Relaxed surfaces of CoZnRh2 (P4/mmm)

Miller indices refer to the conventional cell with roughly a = 4.2 Å, c = 3.0 Å. A slab's termination, or an adsorbate's site, needn't be the most stable one. Unless it was free, the lattice is the bulk crystal's, which may come from another functional.

A (100) slab (2 Co, 4 Rh and 2 Zn atoms, net moment 7.6 μB), relaxed in r2SCAN with the first 4 atoms held:
8
Lattice="2.981 0 0 0 4.2035 0 0 0 20.6453" pbc="T T F"
Zn 0 2.102 5.84
Rh 1.491 0 6.039
Co 0 0 8.022
Rh 1.491 2.102 8.022
Zn 0 2.102 10.1
Rh 1.491 0 10.154
Co 0 0 12.215
Rh 1.491 2.102 12.166

A (100) slab with O added as an adsorbate (8 Co, 1 O, 16 Rh and 8 Zn atoms, net moment 30.6 μB), relaxed in r2SCAN with the first 16 atoms held:
33
Lattice="5.9621 4.2035 0 -5.9621 4.2035 0 0 0 20.6453" pbc="T T F"
Zn -2.981 2.102 5.84
Zn 0 2.102 5.84
Zn 2.981 2.102 5.84
Zn 0 6.305 5.84
Rh -4.472 4.204 6.039
Rh -1.491 4.204 6.039
Rh 1.491 4.204 6.039
Rh 4.472 4.204 6.039
Co 0 0 8.022
Rh -1.491 2.102 8.022
Rh 1.491 2.102 8.022
Co -2.981 4.204 8.022
Co 0 4.204 8.022
Co 2.981 4.204 8.022
Rh -1.491 6.305 8.022
Rh 1.491 6.305 8.022
Zn 0 2.106 10.096
Zn 2.981 2.106 10.096
Rh -4.472 4.211 10.093
Zn 0.013 6.298 10.117
Zn 2.968 6.298 10.117
Rh -1.51 4.206 10.156
Rh 1.491 4.195 10.154
Rh 4.491 4.206 10.156
Rh -1.462 2.097 12.155
Rh 1.491 2.208 12.162
Co -0.019 4.218 12.212
Co 3 4.218 12.212
Rh 1.491 6.214 12.212
Rh -1.519 6.301 12.155
Co -2.963 4.212 12.29
Co 5.944 4.212 12.29
O -4.472 3.825 13.3

A (100) slab (8 Co, 16 Rh and 8 Zn atoms, net moment 30.5 μB), relaxed in r2SCAN with the first 16 atoms held:
32
Lattice="5.9621 4.2035 0 -5.9621 4.2035 0 0 0 20.6453" pbc="T T F"
Zn -2.981 2.102 5.84
Zn 0 2.102 5.84
Zn 2.981 2.102 5.84
Zn 0 6.305 5.84
Rh -4.472 4.204 6.039
Rh -1.491 4.204 6.039
Rh 1.491 4.204 6.039
Rh 4.472 4.204 6.039
Co 0 0 8.022
Rh -1.491 2.102 8.022
Rh 1.491 2.102 8.022
Co -2.981 4.204 8.022
Co 0 4.204 8.022
Co 2.981 4.204 8.022
Rh -1.491 6.305 8.022
Rh 1.491 6.305 8.022
Zn -2.982 2.103 10.099
Zn 0 2.103 10.098
Zn 2.981 2.103 10.098
Zn 0.001 6.307 10.099
Rh -4.472 4.204 10.155
Rh -1.491 4.205 10.156
Rh 1.491 4.204 10.154
Rh 4.472 4.205 10.156
Co 0.001 0.004 12.216
Rh -1.489 2.105 12.165
Rh 1.491 2.109 12.165
Co -2.982 4.208 12.216
Co 0.001 4.208 12.217
Co 2.98 4.208 12.217
Rh -1.492 6.308 12.165
Rh 1.491 6.306 12.166
